Relaxed structures: Ti6C3N2

Films of Ti6C3N2 with (110) faces were cut to different thicknesses. Each has the bulk's composition, and bare surfaces. Indices refer to the conventional cell of the ordered crystal (C2/m). The in-plane lattice was held at the bulk's, and all atoms relaxed.

The (110) surface of Ti6C3N2 (C2/m), 4.3 Å film, relaxed in r2SCAN:
11
Lattice="5.2386 -0.0004 0 -0.8861 5.1872 0 0 0 16.5905" pbc="T T F"
Ti 1.802 1.894 6.642
C 0.992 0.112 6.836
Ti 4.479 3.399 7.293
N 3.433 1.496 7.642
Ti 1.773 4.774 8.088
C 0.886 2.805 8.295
Ti -0.002 0.835 8.502
N 3.577 4.113 8.948
Ti 2.531 2.21 9.298
C 1.665 0.31 9.754
Ti -0.031 3.715 9.948

The (110) surface of Ti6C3N2 (C2/m), 4.3 Å film, relaxed in PBEsol:
11
Lattice="5.2004 -0.0001 0 -0.8793 5.1483 0 0 0 16.5905" pbc="T T F"
Ti 1.78 1.886 6.648
C 0.984 0.102 6.837
Ti 4.44 3.366 7.305
N 3.412 1.486 7.625
Ti 1.763 4.742 8.09
C 0.879 2.784 8.295
Ti -0.004 0.826 8.501
N 3.547 4.081 8.966
Ti 2.519 2.201 9.286
C 1.654 0.317 9.754
Ti -0.022 3.682 9.942

The (110) surface of Ti6C3N2 (C2/m), 8.7 Å film, relaxed in r2SCAN:
22
Lattice="5.2386 -0.0004 0 -0.8861 5.1872 0 0 0 20.9213" pbc="T T F"
Ti 1.848 1.897 6.624
C 0.982 0.126 6.838
Ti 4.403 3.418 7.383
N 3.465 1.494 7.544
Ti 1.754 4.773 7.996
C 0.874 2.784 8.231
Ti -0.003 0.852 8.481
N 3.525 4.129 8.997
Ti 2.535 2.232 9.367
C 1.774 0.282 9.739
Ti 0.023 3.639 10.102
Ti 2.634 4.775 10.819
C 1.768 2.945 11.183
Ti 1.008 0.995 11.554
N 4.37 4.285 11.924
Ti 3.545 2.375 12.44
C 2.669 0.444 12.69
Ti 0.903 3.641 12.926
N 0.077 1.733 13.378
Ti 3.492 4.996 13.538
C 2.561 3.101 14.083
Ti 1.694 1.33 14.298

The (110) surface of Ti6C3N2 (C2/m), 8.7 Å film, relaxed in PBEsol:
22
Lattice="5.2004 -0.0001 0 -0.8793 5.1483 0 0 0 20.9213" pbc="T T F"
Ti 1.82 1.879 6.645
C 0.977 0.112 6.855
Ti 4.38 3.379 7.406
N 3.444 1.479 7.55
Ti 1.749 4.742 8.024
C 0.874 2.765 8.256
Ti 0 0.84 8.507
N 3.499 4.097 9.01
Ti 2.528 2.216 9.372
C 1.761 0.282 9.744
Ti 0.022 3.606 10.102
Ti 2.616 4.745 10.819
C 1.756 2.921 11.177
Ti 0.989 0.987 11.549
N 4.339 4.254 11.911
Ti 3.517 2.363 12.414
C 2.643 0.438 12.665
Ti 0.889 3.609 12.897
N 0.073 1.724 13.372
Ti 3.459 4.972 13.515
C 2.54 3.091 14.066
Ti 1.697 1.324 14.277

The (110) surface of Ti6C3N2 (C2/m), 13.0 Å film, relaxed in r2SCAN:
33
Lattice="5.2386 -0.0004 0 -0.8861 5.1872 0 0 0 25.252" pbc="T T F"
Ti 1.842 1.9 6.606
C 0.978 0.127 6.822
Ti 4.402 3.413 7.356
N 3.462 1.494 7.526
Ti 1.751 4.772 7.972
C 0.869 2.782 8.218
Ti -0.003 0.847 8.467
N 3.522 4.127 8.978
Ti 2.525 2.225 9.346
C 1.77 0.282 9.726
Ti 0.031 3.642 10.071
Ti 2.652 4.772 10.807
C 1.769 2.939 11.171
Ti 0.999 0.977 11.598
N 4.39 4.275 11.898
Ti 3.528 2.396 12.363
C 2.657 0.422 12.626
Ti 0.9 3.636 12.889
N 0.039 1.757 13.354
Ti 3.429 5.055 13.654
C 2.659 3.093 14.081
Ti 1.777 1.26 14.445
Ti 4.397 2.39 15.181
C 3.544 0.562 15.526
Ti 1.903 3.807 15.906
N 0.907 1.905 16.274
Ti -0.807 5.185 16.785
C 3.56 3.25 17.034
Ti 2.677 1.26 17.28
N 0.967 4.538 17.726
Ti 0.027 2.618 17.896
C 4.336 0.718 18.43
Ti 2.586 4.132 18.646

The (110) surface of Ti6C3N2 (C2/m), 13.0 Å film, relaxed in PBEsol:
33
Lattice="5.2004 -0.0001 0 -0.8793 5.1483 0 0 0 25.252" pbc="T T F"
Ti 1.816 1.883 6.642
C 0.973 0.115 6.857
Ti 4.378 3.378 7.394
N 3.44 1.479 7.548
Ti 1.746 4.741 8.017
C 0.869 2.764 8.256
Ti -0.001 0.837 8.508
N 3.496 4.096 9.009
Ti 2.517 2.212 9.366
C 1.757 0.284 9.748
Ti 0.028 3.611 10.09
Ti 2.635 4.739 10.821
C 1.758 2.915 11.182
Ti 0.986 0.971 11.605
N 4.358 4.243 11.904
Ti 3.504 2.378 12.362
C 2.638 0.419 12.626
Ti 0.892 3.609 12.89
N 0.038 1.744 13.348
Ti 3.411 5.016 13.647
C 2.638 3.071 14.07
Ti 1.761 1.248 14.431
Ti 4.368 2.376 15.162
C 3.519 0.555 15.504
Ti 1.879 3.775 15.886
N 0.9 1.891 16.243
Ti 0.077 0.001 16.744
C 3.527 3.223 16.996
Ti 2.65 1.246 17.235
N 0.956 4.507 17.704
Ti 0.019 2.609 17.858
C 4.303 0.724 18.395
Ti 2.58 4.104 18.61
